Relaxed structures: Pm-3m Ti3AlC(100) on F-43m ZnS(110)

6 cells of Ti3AlC(100) on 5 of ZnS(110), with [012] along [1-11]; the film is strained by +2.0% and −3.8% in the plane and +0.8% along its normal. The learned potential PET-MAD placed the film on the substrate, for up to three pairs of terminations. DFT then relaxed up to 6 Å on each side of the interface, with the rest of the substrate held and the rest of the film rigid, and the same atoms of each slab alone.

The interface (18 Al, 18 C, 50 S, 54 Ti and 50 Zn atoms), relaxed in r2SCAN+rVV10:
190
Lattice="-7.595 5.3705 0 -3.7975 -10.7409 0 0 0 43.2" pbc="T T F"
S -7.597 -6.62 6.673
S -3.799 -6.62 6.673
S -7.597 -1.25 6.673
S -3.799 -1.25 6.673
S -7.597 4.121 6.673
Zn -5.699 -7.673 7.238
Zn -9.497 -2.303 7.238
Zn -5.699 -2.303 7.238
Zn -1.902 -2.303 7.238
Zn -5.699 3.068 7.238
Zn -7.593 -5.374 8.613
Zn -3.796 -5.375 8.613
Zn -7.593 -0.004 8.613
Zn -3.796 -0.004 8.613
Zn -7.593 5.366 8.613
S -5.695 -9.398 8.715
S -9.493 -4.027 8.715
S -5.695 -4.027 8.715
S -1.898 -4.027 8.715
S -5.695 1.343 8.715
Zn -5.695 -8.045 10.621
S -7.594 -6.694 10.572
S -3.796 -6.694 10.572
Zn -9.493 -2.675 10.621
Zn -5.695 -2.675 10.621
Zn -1.898 -2.675 10.621
S -7.594 -1.324 10.572
S -3.796 -1.323 10.572
Zn -5.695 2.696 10.621
S -7.594 4.047 10.572
Zn -7.595 -5.37 12.492
Zn -3.797 -5.37 12.492
S -9.494 -4.028 12.492
S -5.696 -4.028 12.492
S -1.899 -4.028 12.492
Zn -7.595 0 12.492
Zn -3.797 0 12.492
Zn 0 0 12.492
S -5.696 1.343 12.492
S -1.899 1.343 12.492
Zn -5.696 -8.056 14.391
S -7.595 -6.713 14.391
S -3.797 -6.713 14.391
Zn -9.494 -2.685 14.391
Zn -5.696 -2.685 14.391
Zn -1.899 -2.685 14.391
S -7.595 -1.343 14.391
S -3.797 -1.343 14.391
Zn -5.696 2.685 14.391
S -7.595 4.028 14.391
Zn -7.595 -5.37 16.289
Zn -3.797 -5.37 16.289
S -9.494 -4.028 16.289
S -5.696 -4.028 16.289
S -1.899 -4.028 16.289
Zn -7.595 0 16.289
Zn -3.797 0 16.289
Zn 0 0 16.289
S -5.696 1.343 16.289
S -1.899 1.343 16.289
Zn -5.696 -8.056 18.188
S -7.595 -6.713 18.188
S -3.797 -6.713 18.188
Zn -9.494 -2.685 18.188
Zn -5.696 -2.685 18.188
Zn -1.899 -2.685 18.188
S -7.595 -1.343 18.188
S -3.797 -1.343 18.188
Zn -5.696 2.685 18.188
S -7.595 4.028 18.188
S -5.77 -4.069 20.029
S -1.888 1.282 20.037
Zn -11.326 -5.354 20.103
Zn -7.673 -5.414 20.131
Zn -3.86 -5.355 20.078
S -1.886 -4.094 20.054
S -9.48 -3.942 20.129
Zn -7.513 0.018 20.078
Zn -3.803 -0.016 20.104
S -5.654 1.37 20.142
Zn -1.853 -2.489 21.645
Zn -5.658 -8.162 21.931
Zn -5.809 -2.741 21.875
Zn -9.481 -2.381 21.941
S -3.823 -1.477 21.927
S -7.594 -6.799 22.006
S -3.905 -6.626 21.985
S -7.527 4.002 21.99
S -7.492 -1.126 22.094
Zn -5.679 2.601 22.137
S -9.425 -3.835 23.654
S -5.476 -9.486 23.797
Zn -11.151 -5.402 23.94
S -6.085 -3.881 23.877
Zn -4.864 -6.002 24.047
Zn -7.92 -5.561 23.952
Zn -6.321 -0.522 24.065
Zn -3.819 -1.221 24.279
S -5.788 2.026 24.509
S -2.043 -4.913 24.672
Ti -1.712 -0.313 25.824
Ti -5.041 -8.243 25.888
Ti -5.824 -2.477 25.94
C -8.489 -5.868 26.012
Ti -9.691 -4.174 26.003
Ti -8.714 -1.497 26.016
Ti -7.8 -7.782 26.142
Ti -6.436 -5.203 26.116
Ti -2.881 -3.049 26.085
C -6.833 -0.65 26.121
Ti -7.778 1.242 26.093
C -3.047 -7.747 26.25
C -0.985 -2.207 26.158
Ti -4.82 0.287 26.165
Ti -6.627 3.82 26.155
C -4.643 -4.054 26.321
C -2.977 1.224 26.32
Ti -3.578 -5.774 26.38
Al -3.841 -10.37 28.242
Ti -8.625 -5.928 28.22
Al -7.636 -3.27 28.196
Ti -6.704 -0.622 28.242
Ti -2.817 -7.718 28.302
Al -5.724 -6.823 28.295
Ti -4.799 -4.061 28.341
Ti -1.047 -2.271 28.267
Al -3.856 -1.427 28.321
Ti -2.809 1.215 28.315
Al -5.752 2.109 28.284
Al -1.864 -4.999 28.367
Ti -7.641 -7.716 30.346
C -8.578 -5.924 30.34
Ti -3.788 -5.898 30.33
C -6.668 -0.542 30.349
Ti -4.767 -8.581 30.38
C -2.863 -7.705 30.384
Ti -6.688 -5.029 30.363
Ti -9.529 -4.139 30.377
C -4.781 -4.132 30.399
Ti -2.905 -3.174 30.392
Ti -5.758 -2.349 30.418
C -0.976 -2.338 30.361
Ti -8.538 -1.482 30.402
Ti -1.885 -0.523 30.417
Ti -4.765 0.326 30.363
Ti -7.641 1.232 30.354
C -2.873 1.248 30.382
Ti -6.68 3.927 30.352
Al -3.825 -10.393 32.45
Al -5.724 -6.812 32.45
Al -1.927 -5.022 32.45
Al -7.623 -3.232 32.45
Al -3.825 -1.442 32.45
Al -5.724 2.139 32.45
Ti -2.875 -7.708 32.46
Ti -8.571 -5.918 32.46
Ti -4.773 -4.128 32.46
Ti -0.976 -2.338 32.46
Ti -6.672 -0.547 32.46
Ti -2.875 1.243 32.46
Ti -4.774 -8.603 34.527
Ti -7.621 -7.706 34.545
C -2.875 -7.707 34.545
C -8.571 -5.917 34.545
Ti -3.824 -5.916 34.545
Ti -6.672 -5.023 34.527
Ti -9.52 -4.126 34.545
C -4.774 -4.126 34.545
Ti -2.875 -3.232 34.527
Ti -5.723 -2.336 34.545
C -0.976 -2.336 34.545
Ti -8.571 -1.442 34.527
C -6.672 -0.546 34.545
Ti -1.925 -0.546 34.545
Ti -4.774 0.348 34.527
Ti -7.621 1.244 34.545
C -2.875 1.244 34.545
Ti -6.672 3.928 34.527
Al -3.823 -10.39 36.503
Al -5.722 -6.809 36.503
Al -1.924 -5.019 36.503
Al -7.621 -3.229 36.503
Al -3.823 -1.439 36.503
Al -5.722 2.142 36.503
Ti -2.877 -7.705 36.573
Ti -8.573 -5.915 36.573
Ti -4.776 -4.125 36.573
Ti -0.978 -2.335 36.573
Ti -6.675 -0.545 36.573
Ti -2.877 1.245 36.573

The strained slab of Pm-3m Ti3AlC(100) alone (18 Al, 18 C and 54 Ti atoms), relaxed in r2SCAN+rVV10:
90
Lattice="-7.595 5.3705 0 -3.7975 -10.7409 0 0 0 24" pbc="T T F"
C -2.858 -7.734 6.689
C -8.554 -5.944 6.689
C -4.757 -4.154 6.689
C -0.959 -2.364 6.689
C -6.655 -0.574 6.689
C -2.858 1.216 6.689
Ti -4.756 -8.629 7.003
Ti -7.605 -7.734 7.021
Ti -3.807 -5.944 7.021
Ti -6.655 -5.049 7.003
Ti -9.504 -4.154 7.021
Ti -2.858 -3.259 7.003
Ti -5.706 -2.364 7.021
Ti -8.554 -1.468 7.003
Ti -1.909 -0.574 7.021
Ti -4.756 0.322 7.003
Ti -7.605 1.217 7.021
Ti -6.655 3.902 7.003
Al -3.807 -10.419 8.956
Ti -2.858 -7.734 8.956
Al -5.706 -6.839 8.956
Ti -8.555 -5.944 8.956
Al -1.909 -5.049 8.956
Ti -4.757 -4.154 8.956
Al -7.605 -3.259 8.956
Ti -0.959 -2.364 8.956
Al -3.808 -1.469 8.956
Ti -6.656 -0.574 8.956
Ti -2.858 1.216 8.956
Al -5.706 2.112 8.956
Ti -7.605 -7.734 11.044
C -2.858 -7.734 11.048
C -8.554 -5.944 11.048
Ti -3.807 -5.944 11.044
Ti -9.504 -4.154 11.044
C -4.757 -4.154 11.048
Ti -5.706 -2.364 11.044
C -0.959 -2.364 11.048
C -6.656 -0.574 11.048
Ti -1.909 -0.574 11.044
Ti -7.605 1.217 11.044
C -2.858 1.217 11.048
Ti -4.756 -8.629 11.056
Ti -6.655 -5.049 11.056
Ti -2.858 -3.259 11.056
Ti -8.554 -1.469 11.056
Ti -4.757 0.322 11.056
Ti -6.655 3.902 11.056
Al -3.808 -10.419 13.129
Ti -2.857 -7.735 13.139
Al -5.707 -6.839 13.129
Ti -8.553 -5.945 13.139
Al -1.909 -5.049 13.129
Ti -4.756 -4.154 13.139
Al -7.605 -3.259 13.129
Ti -0.958 -2.364 13.139
Al -3.808 -1.469 13.129
Ti -6.655 -0.574 13.139
Ti -2.857 1.216 13.139
Al -5.707 2.112 13.129
Ti -4.756 -8.63 15.206
Ti -7.604 -7.733 15.224
C -2.857 -7.733 15.224
C -8.554 -5.943 15.224
Ti -3.806 -5.943 15.224
Ti -6.655 -5.049 15.206
Ti -9.502 -4.153 15.224
C -4.756 -4.153 15.224
Ti -2.857 -3.259 15.206
Ti -5.705 -2.363 15.224
C -0.959 -2.363 15.224
Ti -8.553 -1.469 15.206
C -6.655 -0.573 15.224
Ti -1.907 -0.572 15.224
Ti -4.756 0.321 15.206
Ti -7.604 1.218 15.224
C -2.857 1.217 15.224
Ti -6.655 3.901 15.206
Al -3.806 -10.416 17.182
Al -5.704 -6.836 17.182
Al -1.907 -5.046 17.182
Al -7.603 -3.256 17.182
Al -3.806 -1.465 17.182
Al -5.704 2.115 17.182
Ti -2.86 -7.732 17.252
Ti -8.556 -5.942 17.252
Ti -4.758 -4.152 17.252
Ti -0.961 -2.362 17.252
Ti -6.657 -0.571 17.252
Ti -2.86 1.219 17.252

The interface (18 Al, 18 C, 50 S, 54 Ti and 50 Zn atoms), relaxed in r2SCAN+rVV10:
190
Lattice="-7.595 5.3705 0 -3.7975 -10.7409 0 0 0 43.2" pbc="T T F"
S -7.597 -6.62 6.724
S -3.799 -6.62 6.724
S -7.597 -1.25 6.724
S -3.799 -1.25 6.724
S -7.597 4.121 6.724
Zn -5.699 -7.673 7.289
Zn -9.497 -2.303 7.289
Zn -5.699 -2.303 7.289
Zn -1.902 -2.303 7.289
Zn -5.699 3.068 7.289
Zn -7.593 -5.374 8.664
Zn -3.796 -5.375 8.664
Zn -7.593 -0.004 8.664
Zn -3.796 -0.004 8.664
Zn -7.593 5.366 8.664
S -5.695 -9.398 8.766
S -9.493 -4.027 8.766
S -5.695 -4.027 8.766
S -1.898 -4.027 8.766
S -5.695 1.343 8.766
S -7.594 -6.694 10.623
S -3.796 -6.694 10.623
S -7.594 -1.324 10.623
S -3.796 -1.323 10.623
S -7.594 4.047 10.623
Zn -5.695 -8.045 10.672
Zn -9.493 -2.675 10.672
Zn -5.695 -2.675 10.672
Zn -1.898 -2.675 10.672
Zn -5.695 2.696 10.672
Zn -7.595 -5.37 12.543
Zn -3.797 -5.37 12.543
S -9.494 -4.028 12.543
S -5.696 -4.028 12.543
S -1.899 -4.028 12.543
Zn -7.595 0 12.543
Zn -3.797 0 12.543
Zn 0 0 12.543
S -5.696 1.343 12.543
S -1.899 1.343 12.543
Zn -5.696 -8.056 14.441
S -7.595 -6.713 14.441
S -3.797 -6.713 14.441
Zn -9.494 -2.685 14.441
Zn -5.696 -2.685 14.441
Zn -1.899 -2.685 14.441
S -7.595 -1.343 14.441
S -3.797 -1.343 14.441
Zn -5.696 2.685 14.441
S -7.595 4.028 14.441
Zn -7.595 -5.37 16.34
Zn -3.797 -5.37 16.34
S -9.494 -4.028 16.34
S -5.696 -4.028 16.34
S -1.899 -4.028 16.34
Zn -7.595 0 16.34
Zn -3.797 0 16.34
Zn 0 0 16.34
S -5.696 1.343 16.34
S -1.899 1.343 16.34
Zn -5.696 -8.056 18.239
S -7.595 -6.713 18.239
S -3.797 -6.713 18.239
Zn -9.494 -2.685 18.239
Zn -5.696 -2.685 18.239
Zn -1.899 -2.685 18.239
S -7.595 -1.343 18.239
S -3.797 -1.343 18.239
Zn -5.696 2.685 18.239
S -7.595 4.028 18.239
Zn -11.374 -5.36 20.144
Zn -3.792 -5.364 20.145
Zn -7.552 -5.327 20.103
Zn -3.797 -0.008 20.126
S -5.71 1.303 20.059
S -1.902 1.308 20.112
S -9.477 -4.033 20.163
S -5.665 -3.995 20.169
S -1.903 -4.013 20.158
Zn -7.635 -0.023 20.156
Zn -5.684 2.907 21.692
Zn -5.693 -8.149 22.018
S -3.796 -6.782 21.98
S -7.517 -6.665 21.982
Zn -5.711 -2.634 22.048
Zn -1.841 -2.643 22.031
S -7.669 -1.387 22.029
S -3.784 -1.315 22.038
S -7.599 4.119 22.114
Zn -9.542 -2.806 22.165
S -5.859 1.469 23.52
Zn -4.007 -0.041 23.948
S -1.952 -3.983 23.998
Zn -7.585 -0.092 23.954
S -5.675 -9.292 24.123
Zn -6.875 -5.916 24.131
Zn -4.22 -6.319 24.191
S -9.738 -3.912 24.237
S -5.83 -3.358 24.293
Zn -6.801 3.539 24.426
Ti -4.022 -10.562 25.797
Ti -5.86 -7.516 25.945
Ti -7.855 -3.705 25.925
Ti -5.752 1.332 25.942
Ti -1.976 -5.468 25.951
Al -1.287 -2.755 25.993
Ti -4.306 -1.993 25.97
Al -2.949 -8.075 26.116
Al -8.611 -6.463 26.066
Al -5.058 -4.725 26.141
Al -3.09 0.599 26.185
Al -6.959 -1.077 26.252
C -0.211 -0.19 27.941
Ti -6.839 3.407 27.853
Ti -4.888 -9.113 28.018
C -2.152 -5.531 28.044
Ti -9.704 -4.67 28.02
C -7.833 -3.757 28.032
Ti -3.128 -3.755 27.981
C -4.055 -1.958 28.039
Ti -2.123 -1.091 28.015
Ti -7.891 0.821 28.04
C -5.938 1.608 28.023
Ti -4.002 2.451 28.023
C -5.92 -7.362 28.054
Ti -4.031 -6.427 28.145
Ti -6.88 -5.562 28.071
Ti -5.94 -2.899 28.144
Ti -8.779 -1.951 28.108
Ti -5.049 -0.21 28.175
Al -3.076 -8.243 30.145
Ti -5.943 -7.346 30.136
Al -8.786 -6.454 30.122
Ti -2.153 -5.491 30.134
Ti -7.842 -3.79 30.135
Al -1.187 -2.844 30.129
Ti -3.984 -2.004 30.134
Ti -0.199 -0.215 30.086
Al -3.07 0.707 30.127
Ti -5.979 1.672 30.118
Al -4.988 -4.655 30.161
Al -6.906 -1.062 30.154
Ti -4.984 -9.127 32.21
C -5.934 -7.338 32.22
Ti -4.036 -6.444 32.212
Ti -6.883 -5.547 32.21
C -2.136 -5.548 32.22
Ti -9.732 -4.654 32.212
C -7.832 -3.758 32.22
Ti -3.085 -3.757 32.21
Ti -5.935 -2.864 32.212
Ti -8.781 -1.966 32.21
C -4.035 -1.967 32.22
Ti -2.137 -1.073 32.212
Ti -4.984 -0.176 32.21
C -0.237 -0.177 32.22
Ti -7.833 0.717 32.212
C -5.934 1.613 32.22
Ti -4.036 2.507 32.212
Ti -6.883 3.404 32.21
Al -3.085 -8.232 34.321
Ti -5.935 -7.338 34.289
Al -8.782 -6.442 34.321
Ti -2.137 -5.548 34.289
Al -4.984 -4.652 34.321
Ti -7.833 -3.757 34.289
Al -1.187 -2.862 34.321
Ti -4.036 -1.967 34.289
Al -6.883 -1.072 34.321
Ti -0.238 -0.177 34.289
Al -3.085 0.718 34.321
Ti -5.935 1.613 34.289
Ti -4.984 -9.129 36.232
Ti -4.032 -6.442 36.25
Ti -6.883 -5.548 36.232
Ti -9.729 -4.652 36.25
Ti -3.086 -3.758 36.232
Ti -5.931 -2.862 36.25
Ti -8.782 -1.968 36.232
Ti -2.134 -1.071 36.25
Ti -4.984 -0.178 36.232
Ti -7.83 0.719 36.25
Ti -4.032 2.509 36.25
Ti -6.883 3.403 36.232
C -5.931 -7.335 36.532
C -2.134 -5.545 36.532
C -7.83 -3.755 36.532
C -4.032 -1.965 36.532
C -0.235 -0.175 36.532
C -5.931 1.616 36.532

The strained slab of Pm-3m Ti3AlC(100) alone (18 Al, 18 C and 54 Ti atoms), relaxed in r2SCAN+rVV10:
90
Lattice="-7.595 5.3705 0 -3.7975 -10.7409 0 0 0 24" pbc="T T F"
Ti -5.928 -7.337 6.71
Ti -2.131 -5.547 6.71
Ti -7.827 -3.757 6.71
Ti -4.029 -1.967 6.71
Ti -0.232 -0.177 6.71
Ti -5.928 1.613 6.71
Al -3.08 -8.232 6.813
Al -8.776 -6.442 6.813
Al -4.978 -4.652 6.813
Al -1.181 -2.862 6.813
Al -6.877 -1.072 6.813
Al -3.08 0.719 6.813
Ti -4.978 -9.128 8.764
C -5.928 -7.338 8.765
Ti -4.029 -6.443 8.784
Ti -6.877 -5.547 8.764
C -2.131 -5.548 8.765
Ti -9.726 -4.653 8.784
C -7.827 -3.757 8.765
Ti -3.079 -3.757 8.764
Ti -5.928 -2.862 8.784
Ti -8.776 -1.967 8.764
C -4.03 -1.967 8.765
Ti -2.131 -1.072 8.784
Ti -4.978 -0.177 8.764
C -0.232 -0.177 8.765
Ti -7.827 0.718 8.784
C -5.929 1.613 8.765
Ti -4.029 2.508 8.784
Ti -6.877 3.403 8.764
Ti -5.928 -7.338 10.844
Ti -2.13 -5.548 10.844
Ti -7.826 -3.758 10.844
Ti -4.029 -1.968 10.844
Ti -0.231 -0.177 10.844
Ti -5.928 1.613 10.844
Al -3.08 -8.233 10.862
Al -8.776 -6.443 10.862
Al -4.979 -4.653 10.862
Al -1.181 -2.863 10.862
Al -6.877 -1.072 10.862
Al -3.08 0.718 10.862
Ti -4.978 -9.127 12.932
C -5.928 -7.338 12.942
Ti -4.031 -6.444 12.934
Ti -6.877 -5.547 12.932
C -2.131 -5.548 12.942
Ti -9.727 -4.654 12.934
C -7.827 -3.758 12.942
Ti -3.08 -3.757 12.932
Ti -5.929 -2.864 12.934
Ti -8.776 -1.967 12.932
C -4.03 -1.968 12.942
Ti -2.132 -1.074 12.934
Ti -4.979 -0.177 12.932
C -0.232 -0.178 12.942
Ti -7.828 0.716 12.934
C -5.928 1.613 12.942
Ti -4.031 2.507 12.934
Ti -6.877 3.404 12.932
Al -3.08 -8.233 15.043
Ti -5.929 -7.338 15.011
Al -8.776 -6.442 15.043
Ti -2.132 -5.548 15.011
Al -4.979 -4.652 15.043
Ti -7.828 -3.758 15.011
Al -1.181 -2.862 15.043
Ti -4.03 -1.967 15.011
Al -6.878 -1.072 15.043
Ti -0.233 -0.177 15.011
Al -3.08 0.718 15.043
Ti -5.929 1.613 15.011
Ti -4.979 -9.129 16.954
Ti -4.027 -6.442 16.972
Ti -6.878 -5.549 16.954
Ti -9.723 -4.652 16.972
Ti -3.08 -3.758 16.954
Ti -5.926 -2.862 16.972
Ti -8.777 -1.968 16.954
Ti -2.128 -1.072 16.972
Ti -4.979 -0.178 16.954
Ti -7.825 0.718 16.972
Ti -4.027 2.509 16.972
Ti -6.878 3.402 16.954
C -5.926 -7.336 17.254
C -2.128 -5.545 17.254
C -7.824 -3.755 17.254
C -4.027 -1.965 17.254
C -0.229 -0.175 17.254
C -5.926 1.615 17.254
